Relaxed structures from a DFT study of these cases:
- a Se vacancy with added O near the interface of amorphous HfO2 on monolayer WSe2
- a Se vacancy near the interface of amorphous HfO2 on monolayer WSe2

They can include metastable forms and reference structures, such as a clean host or a free molecule. Learned potentials proposed many of the starting structures, and made any amorphous part.

A periodic cell (H8Hf50O105Se31W16, charge +1, net moment 1 μB), relaxed in HSE06+D3(BJ):
210
Lattice="13.1978 0 0 0 11.4296 0 0 0 20.1295" pbc="T T T"
Se 5.305 0.689 1.391
Se 8.63 0.646 1.537
Se 6.941 3.516 1.52
Se 1.998 0.632 1.617
Se 11.912 0.662 1.597
Se 0.361 3.513 1.588
Se 3.647 3.489 1.587
Se 10.301 3.515 1.554
Se 2.003 6.365 1.603
Se 5.271 6.38 1.558
Se 8.618 6.402 1.56
Se 11.927 6.373 1.588
Se 0.36 9.231 1.617
Se 10.286 9.241 1.585
Se 3.617 9.287 1.607
Se 6.99 9.268 1.553
W 6.883 11.209 3.138
W 2.009 2.541 3.245
W 5.315 2.48 3.156
W 8.612 2.568 3.167
W 11.911 2.564 3.247
W 0.351 5.419 3.249
W 3.66 5.399 3.226
W 6.947 5.419 3.173
W 10.264 5.416 3.209
W 5.304 8.321 3.178
W 8.614 8.314 3.215
W 10.251 11.138 3.238
W 3.783 11.221 3.204
W 2.015 8.259 3.258
W 11.912 8.271 3.252
W 0.336 11.143 3.275
O 5.335 0.683 4.181
Se 8.531 0.683 4.836
Se 6.953 3.481 4.8
Se 5.317 6.397 4.807
Se 8.588 6.373 4.832
Se 6.929 9.319 4.831
Se 2.077 0.643 4.886
Se 11.882 0.671 4.916
Se 0.361 3.514 4.899
Se 3.705 3.45 4.862
Se 10.227 3.518 4.865
Se 2.015 6.348 4.892
Se 11.89 6.358 4.903
Se 0.363 9.22 4.91
Se 10.246 9.238 4.897
Se 3.706 9.296 4.86
H 5.771 6.718 7.055
O 5.471 3.437 7.273
H 2.753 5.628 7.32
H 8.503 7.014 7.335
H 0.386 0.355 7.54
O 3.517 6.086 7.683
O 0.16 10.851 7.671
O 0.957 2.099 7.759
O 11 2.505 7.823
O 6.109 6.346 7.876
O 8.413 7.715 7.989
Hf 5.97 1.764 8.166
O 2.843 9.389 8.177
O 4.038 0.976 8.261
O 7.974 1.365 8.464
O 13.113 5.059 8.458
O 1.056 7.683 8.546
Hf 12.706 3.188 8.616
Hf 4.995 4.737 8.723
O 11.948 8.636 8.904
O 6.039 11.161 8.947
O 10.694 6.391 9.027
Hf 2.405 1.902 9.078
O 3.175 3.811 9.132
Hf 3.006 7.54 9.117
Hf 0.658 9.657 9.1
Hf 10.02 8.251 9.314
O 5.013 8.538 9.326
Hf 4.084 10.491 9.275
Hf 9.943 2.025 9.352
Hf 6.837 7.493 9.477
O 8.785 3.743 9.613
Hf 12.752 6.697 9.557
O 5.809 2.939 9.735
O 9.88 11.224 9.716
O 8.126 9.197 9.841
O 2.112 11.404 9.792
Hf 7.825 11.224 9.88
O 0.848 2.925 10.226
O 6.491 5.505 10.165
O 4.083 6.053 10.209
O 11.747 1.343 10.293
O 11.319 3.649 10.313
Hf 9.937 5.187 10.593
O 1.642 6.237 10.607
O 2.263 9.039 10.608
O 8.81 7.034 10.72
O 13.061 10.583 10.909
Hf 7.327 3.321 11.04
Hf 2.368 4.355 11.009
O 8.386 1.446 11.091
O 3.19 2.123 11.107
O 13.13 8.024 11.191
O 10.498 8.983 11.218
O 4.296 10.767 11.34
Hf 11.167 11.107 11.347
O 11.58 6.077 11.388
O 6.395 7.849 11.566
O 7.087 10.495 11.685
Hf 12.643 2.635 11.812
Hf 1.698 10.992 11.825
Hf 5.236 6.071 11.892
O 8.863 4.348 12.113
Hf 1.724 7.735 12.124
Hf 8.461 8.747 12.07
O 6.291 1.903 12.293
Hf 4.387 1.287 12.416
O 0.882 4.215 12.389
O 3.772 4.688 12.385
O 3.828 7.806 12.449
O 6.35 4.449 12.516
Hf 5.283 9.367 12.592
O 0.763 1.236 12.653
Hf 11.71 7.65 12.658
O 11.272 1.224 12.757
O 9.38 10.661 12.884
Hf 7.643 0.521 13.121
O 1.37 9.489 13.162
O 2.946 0.173 13.339
O 11.777 3.695 13.336
O 9.752 8.06 13.515
O 0.451 7.051 13.574
O 5.602 11.291 13.604
O 7.147 8.929 13.69
O 11.931 9.507 13.682
O 8.568 2.253 13.781
Hf 7.864 4.231 13.932
O 3.691 2.476 13.977
Hf 0.018 5.028 14.128
O 7.999 6.226 14.104
O 11.44 6.192 14.147
O 5.246 6.31 14.055
Hf 10.535 2.386 14.259
Hf 4.298 4.356 14.423
Hf 1.878 1.538 14.455
O 2.72 5.593 14.614
O 4.807 8.998 14.617
O 0.678 3.116 14.847
Hf 10.258 10.019 14.777
O 6.255 3.875 15.074
O 9.611 4.252 15.147
Hf 6.643 7.537 15.075
Hf 0.356 9.414 15.066
O 7.689 11.358 15.105
Hf 9.76 6.493 15.166
O 10.215 0.641 15.31
Hf 3.511 7.292 15.262
O 1.235 11.244 15.442
Hf 5.632 10.738 15.542
O 2.063 8.588 15.785
O 10.188 8.345 15.947
O 11.941 10.313 16.031
O 11.499 2.586 16.113
O 13.142 5.178 16.153
O 7.959 6.867 16.434
O 5.204 7.101 16.406
O 2.291 2.074 16.475
O 4.241 3.968 16.525
O 6.081 1.134 16.637
O 6.675 9.349 16.574
O 12.911 8.009 16.841
O 4.023 11.076 16.801
Hf 8.314 0.768 16.929
O 8.139 2.849 16.883
Hf 0.237 3.217 16.906
Hf 11.4 0.568 17.146
Hf 6.204 3.385 17.063
O 10.187 5.829 17.107
O 2.969 6.604 17.093
O 9.618 10.597 17.179
Hf 10.098 3.714 17.274
Hf 1.951 0.153 17.405
O 0.088 1.184 17.599
Hf 1.689 8.01 17.843
Hf 10.796 8.907 17.808
Hf 12.384 6.133 17.902
O 9.97 1.677 18.001
O 6.462 5.133 18.036
Hf 3.221 3.109 18.072
O 11.904 4.105 18.171
Hf 4.748 6.475 18.225
Hf 8.176 6.423 18.304
O 1.397 9.955 18.318
Hf 5.093 0.491 18.401
O 1.43 3.76 18.37
O 7.313 0.035 18.529
Hf 7.083 9.415 18.519
O 5.232 2.567 18.648
O 8.869 8.363 18.618
O 11.76 10.534 18.713
O 3.125 1.124 18.784
O 9 4.568 18.945
O 0.805 6.62 18.893
O 11.28 7.407 18.941
O 6.47 7.483 18.914
H 12.711 10.399 18.87
O 3.614 8.066 18.973
O 3.634 4.965 19.142
O 5.271 10.074 19.15
H 2.712 5.275 19.2
H 4.126 8.897 19.153
H 8.44 3.979 19.458

A periodic cell (H8Hf50O105Se31W16, charge -1, net moment 1 μB), relaxed in HSE06+D3(BJ):
210
Lattice="13.1978 0 0 0 11.4296 0 0 0 20.1295" pbc="T T T"
Se 5.187 0.723 1.362
Se 6.896 3.506 1.516
Se 8.591 6.365 1.524
Se 1.927 0.644 1.605
Se 8.604 0.607 1.565
Se 11.898 0.649 1.605
Se 0.316 3.509 1.598
Se 3.578 3.509 1.587
Se 10.264 3.485 1.557
Se 1.965 6.387 1.622
Se 5.232 6.383 1.556
Se 11.902 6.352 1.593
Se 0.335 9.226 1.619
Se 10.29 9.222 1.592
Se 3.577 9.289 1.595
Se 7 9.289 1.582
W 5.237 2.491 3.15
W 6.725 11.292 3.115
W 8.568 2.553 3.16
W 3.619 5.41 3.231
W 6.917 5.419 3.162
W 10.223 5.393 3.205
W 8.651 8.232 3.206
W 5.27 8.325 3.165
W 10.275 11.1 3.25
W 3.685 11.225 3.184
W 1.961 2.549 3.252
W 11.87 2.544 3.256
W 0.323 5.407 3.259
W 11.895 8.248 3.259
W 1.991 8.302 3.268
W 0.323 11.128 3.286
O 5.209 0.735 4.222
Se 8.477 0.642 4.804
Se 6.905 3.471 4.78
Se 8.557 6.334 4.846
Se 5.294 6.416 4.8
Se 6.936 9.338 4.763
Se 2.04 0.648 4.903
Se 11.867 0.657 4.934
Se 0.317 3.506 4.91
Se 3.651 3.466 4.867
Se 10.176 3.493 4.86
Se 11.853 6.334 4.902
Se 1.983 6.37 4.893
Se 0.338 9.213 4.928
Se 10.238 9.206 4.902
Se 3.695 9.319 4.864
H 2.951 5.825 7.041
H 5.881 6.682 7.036
O 5.487 3.442 7.295
H 8.52 7.089 7.306
H 0.421 0.349 7.521
O 3.578 6.115 7.713
O 0.186 10.859 7.71
O 0.998 2.083 7.773
O 11.003 2.542 7.818
O 6.18 6.34 7.888
O 8.45 7.741 8.014
Hf 6.006 1.765 8.155
O 2.865 9.388 8.21
O 4.08 0.969 8.284
O 8.004 1.378 8.491
O 13.129 5.034 8.516
Hf 12.735 3.153 8.605
O 1.083 7.673 8.557
Hf 5.032 4.743 8.724
O 11.979 8.636 8.927
O 6.075 11.164 8.973
Hf 2.445 1.896 9.086
O 3.225 3.799 9.148
O 10.726 6.387 9.06
Hf 3.028 7.53 9.123
Hf 0.7 9.653 9.105
Hf 9.969 2.043 9.343
Hf 10.057 8.247 9.332
Hf 4.119 10.489 9.296
O 5.052 8.539 9.351
Hf 6.873 7.502 9.487
O 8.806 3.755 9.638
Hf 12.787 6.687 9.575
O 5.857 2.938 9.74
O 9.906 11.251 9.71
O 2.155 11.401 9.815
O 8.169 9.209 9.88
Hf 7.85 11.238 9.905
O 11.842 1.343 10.19
O 0.896 2.932 10.222
O 6.515 5.526 10.184
O 4.103 6.051 10.223
O 11.328 3.631 10.333
Hf 9.966 5.186 10.625
O 1.668 6.233 10.617
O 2.291 9.031 10.633
O 8.852 7.039 10.749
O 13.096 10.57 10.913
Hf 2.411 4.358 11.001
O 8.401 1.448 11.117
O 3.231 2.12 11.122
Hf 7.354 3.312 11.059
O 13.161 8.013 11.211
O 10.538 9.002 11.238
Hf 11.215 11.136 11.291
O 11.617 6.062 11.416
O 4.327 10.762 11.362
O 6.435 7.856 11.594
O 7.102 10.502 11.711
Hf 12.686 2.643 11.779
Hf 1.728 10.962 11.846
Hf 5.271 6.078 11.903
O 8.893 4.341 12.146
Hf 1.761 7.726 12.144
Hf 8.5 8.767 12.093
O 6.314 1.908 12.334
Hf 4.407 1.284 12.442
O 0.923 4.201 12.386
O 3.815 4.679 12.385
O 6.388 4.458 12.523
O 3.866 7.806 12.479
O 0.772 1.214 12.645
O 11.26 1.28 12.629
Hf 5.329 9.375 12.617
Hf 11.747 7.645 12.678
O 9.39 10.65 12.913
Hf 7.664 0.517 13.165
O 1.408 9.463 13.175
O 11.799 3.703 13.305
O 2.965 0.165 13.356
O 9.79 8.065 13.544
O 0.473 7.031 13.574
O 5.619 11.287 13.637
O 7.204 8.941 13.726
O 8.605 2.247 13.813
O 11.992 9.464 13.752
O 3.691 2.473 13.992
Hf 7.875 4.222 13.96
Hf 0.038 5.015 14.111
O 8.015 6.219 14.146
O 5.283 6.306 14.073
Hf 10.58 2.383 14.22
O 11.457 6.187 14.166
Hf 4.295 4.355 14.427
Hf 1.87 1.519 14.463
O 2.73 5.609 14.578
O 4.873 8.996 14.635
O 0.653 3.079 14.822
Hf 10.307 9.964 14.794
O 10.519 0.565 15.117
O 6.248 3.856 15.078
Hf 6.668 7.55 15.109
Hf 0.394 9.338 15.138
O 7.672 0.027 15.159
O 9.623 4.252 15.162
Hf 9.78 6.481 15.198
Hf 3.556 7.301 15.246
O 1.204 11.247 15.446
Hf 5.625 10.755 15.595
O 2.219 8.675 15.77
O 10.197 8.309 16.015
O 11.476 2.597 16.104
O 13.16 5.13 16.118
O 11.963 10.166 16.184
O 5.224 7.116 16.424
O 2.266 2.083 16.472
O 4.219 3.983 16.528
O 7.964 6.879 16.483
O 13.16 7.845 16.636
O 6.046 1.148 16.713
O 6.658 9.399 16.659
O 4.002 11.105 16.814
O 8.1 2.866 16.906
Hf 0.218 3.2 16.897
Hf 8.227 0.785 17.042
O 2.983 6.568 17.049
O 9.563 10.655 16.99
Hf 11.396 0.565 17.059
Hf 6.168 3.384 17.078
O 10.194 5.824 17.124
Hf 10.089 3.724 17.274
Hf 1.918 0.14 17.404
O 0.057 1.169 17.587
Hf 12.418 6.162 17.817
Hf 1.728 7.984 17.812
O 9.944 1.653 17.937
Hf 10.599 8.992 17.888
O 6.443 5.132 18.042
Hf 3.178 3.121 18.081
O 11.902 4.123 18.134
Hf 4.717 6.446 18.228
O 1.385 9.923 18.259
O 1.387 3.753 18.368
Hf 8.117 6.412 18.358
Hf 5.025 0.52 18.47
O 7.269 0.032 18.625
O 5.179 2.599 18.663
O 8.797 8.4 18.677
Hf 6.96 9.414 18.654
O 3.07 1.14 18.786
O 0.811 6.603 18.85
O 11.379 7.521 18.823
O 11.516 10.65 18.769
O 8.985 4.571 18.937
O 6.421 7.461 18.939
O 3.609 8.034 18.953
O 3.582 4.965 19.137
H 12.406 10.533 19.121
H 2.67 5.287 19.25
H 4.086 8.873 19.18
O 5.155 10.079 19.161
H 8.499 3.997 19.537

A periodic cell (H8Hf50O105Se31W16, charge -3, net moment 1 μB), relaxed in HSE06+D3(BJ):
210
Lattice="13.1978 0 0 0 11.4296 0 0 0 20.1295" pbc="T T T"
Se 5.271 0.692 1.227
Se 6.898 3.512 1.547
Se 8.608 6.373 1.494
Se 8.632 0.614 1.565
Se 11.932 0.635 1.617
Se 0.361 3.488 1.608
Se 3.641 3.481 1.633
Se 10.284 3.483 1.562
Se 11.922 6.338 1.606
Se 1.987 6.361 1.623
Se 5.244 6.388 1.567
Se 0.34 9.202 1.631
Se 10.288 9.221 1.613
Se 6.998 9.321 1.591
Se 1.978 0.598 1.653
Se 3.568 9.327 1.662
W 6.726 11.362 3.135
W 5.285 2.281 3.155
W 8.602 2.543 3.167
W 3.643 5.434 3.247
W 10.224 5.398 3.204
W 6.961 5.474 3.169
W 8.635 8.213 3.205
W 5.285 8.322 3.176
W 3.892 11.331 3.198
W 1.986 2.525 3.27
W 11.898 2.539 3.258
W 0.355 5.386 3.27
W 1.953 8.248 3.289
W 11.901 8.235 3.27
W 0.308 11.076 3.305
W 10.287 11.12 3.258
O 5.348 0.699 4.526
Se 8.507 0.654 4.828
Se 3.711 3.437 4.847
Se 6.907 3.461 4.76
Se 5.32 6.428 4.813
Se 3.698 9.344 4.84
Se 6.94 9.359 4.763
Se 2.094 0.603 4.889
Se 11.884 0.659 4.947
Se 0.344 3.486 4.922
Se 10.197 3.496 4.856
Se 2 6.337 4.927
Se 8.584 6.341 4.876
Se 11.864 6.315 4.902
Se 10.229 9.205 4.896
Se 0.327 9.182 4.952
H 3.036 5.911 6.951
H 5.933 6.641 7.013
O 5.47 3.468 7.289
H 8.513 7.135 7.269
H 0.428 0.339 7.474
O 3.572 6.118 7.731
O 0.182 10.868 7.727
O 1.002 2.08 7.777
O 10.989 2.564 7.808
O 6.191 6.333 7.896
O 8.445 7.75 8.013
Hf 6.009 1.757 8.053
O 2.849 9.396 8.228
O 4.084 0.979 8.287
O 8.004 1.382 8.466
O 13.122 5.027 8.55
Hf 12.731 3.142 8.588
O 1.077 7.673 8.567
Hf 5.03 4.738 8.72
O 11.974 8.642 8.932
O 6.076 11.165 8.939
Hf 2.449 1.9 9.08
O 10.722 6.393 9.061
Hf 3.027 7.53 9.118
Hf 0.704 9.656 9.1
O 3.223 3.805 9.162
Hf 9.949 2.055 9.319
Hf 10.05 8.252 9.323
O 5.053 8.551 9.344
Hf 4.125 10.499 9.285
Hf 6.869 7.502 9.478
O 8.795 3.765 9.626
Hf 12.78 6.692 9.581
O 5.872 2.912 9.693
O 9.891 11.262 9.69
O 2.159 11.41 9.825
O 8.162 9.218 9.879
Hf 7.832 11.251 9.886
O 11.85 1.346 10.141
O 0.893 2.93 10.216
O 6.515 5.512 10.193
O 4.113 6.077 10.222
O 11.311 3.628 10.333
Hf 9.957 5.187 10.62
O 1.671 6.235 10.624
O 2.275 9.04 10.647
O 8.845 7.046 10.742
O 13.082 10.571 10.908
Hf 7.325 3.322 11.034
Hf 2.401 4.356 11.002
O 8.378 1.457 11.097
O 3.228 2.132 11.125
O 13.152 8.011 11.219
O 10.531 9.017 11.234
Hf 11.205 11.152 11.254
O 11.603 6.063 11.42
O 4.34 10.764 11.352
O 6.43 7.858 11.589
O 7.095 10.509 11.705
Hf 12.679 2.646 11.756
Hf 1.708 10.951 11.848
Hf 5.269 6.084 11.906
O 8.877 4.346 12.135
Hf 8.496 8.779 12.087
Hf 1.759 7.727 12.151
O 6.3 1.917 12.334
Hf 4.399 1.276 12.435
O 0.912 4.191 12.38
O 3.808 4.687 12.378
O 6.374 4.457 12.524
O 3.864 7.81 12.484
O 0.751 1.208 12.639
O 11.229 1.301 12.569
Hf 5.329 9.376 12.624
Hf 11.743 7.645 12.688
O 9.376 10.652 12.921
Hf 7.65 0.522 13.16
O 1.39 9.456 13.181
O 2.95 0.161 13.345
O 11.786 3.702 13.286
O 9.781 8.067 13.54
O 0.469 6.999 13.555
O 5.604 11.284 13.64
O 7.202 8.94 13.72
O 8.616 2.241 13.805
O 11.998 9.43 13.804
O 3.683 2.469 13.983
Hf 7.877 4.22 13.952
Hf 0.02 5.007 14.104
O 5.285 6.308 14.079
Hf 10.587 2.377 14.204
O 8.007 6.216 14.155
O 11.444 6.183 14.165
Hf 4.303 4.346 14.42
Hf 1.858 1.517 14.462
O 2.737 5.596 14.576
O 4.875 8.993 14.639
O 0.632 3.067 14.808
Hf 10.289 9.956 14.806
O 10.663 0.54 15.041
O 7.655 0.06 15.143
O 6.251 3.838 15.065
Hf 6.672 7.564 15.133
O 9.618 4.249 15.152
Hf 9.77 6.479 15.209
Hf 3.567 7.285 15.249
Hf 0.39 9.332 15.179
O 1.185 11.252 15.444
Hf 5.609 10.759 15.613
O 2.226 8.651 15.747
O 10.2 8.296 16.023
O 11.462 2.603 16.093
O 13.149 5.123 16.106
O 11.964 10.127 16.266
O 5.23 7.119 16.438
O 2.256 2.093 16.458
O 4.221 3.98 16.513
O 7.966 6.873 16.494
O 13.181 7.808 16.618
O 6.049 1.135 16.738
O 6.667 9.401 16.651
O 9.55 10.657 16.849
O 3.978 11.124 16.787
O 8.094 2.857 16.886
Hf 0.214 3.2 16.893
Hf 11.406 0.57 17.029
Hf 8.211 0.774 17.048
O 2.995 6.547 17.049
Hf 6.168 3.387 17.077
O 10.192 5.81 17.121
Hf 10.076 3.716 17.27
Hf 1.922 0.143 17.405
O 0.049 1.18 17.578
Hf 12.411 6.155 17.813
Hf 1.737 7.951 17.815
O 9.933 1.64 17.901
Hf 10.594 9.017 17.9
O 6.45 5.133 18.028
Hf 3.176 3.13 18.081
O 11.895 4.111 18.124
Hf 4.726 6.437 18.248
O 1.432 9.895 18.194
O 1.384 3.773 18.345
Hf 8.126 6.411 18.384
Hf 5.023 0.53 18.51
O 7.29 0.008 18.633
O 5.172 2.616 18.643
O 8.793 8.412 18.649
Hf 6.94 9.408 18.684
O 3.064 1.154 18.773
O 0.794 6.592 18.849
O 11.375 7.532 18.79
O 11.347 10.731 18.767
O 8.979 4.555 18.929
O 6.428 7.447 18.946
O 3.593 7.996 18.975
O 3.61 4.947 19.142
O 5.122 10.05 19.079
H 4.043 8.839 19.227
H 2.722 5.271 19.369
H 8.539 4.014 19.596
H 11.71 10.97 19.627
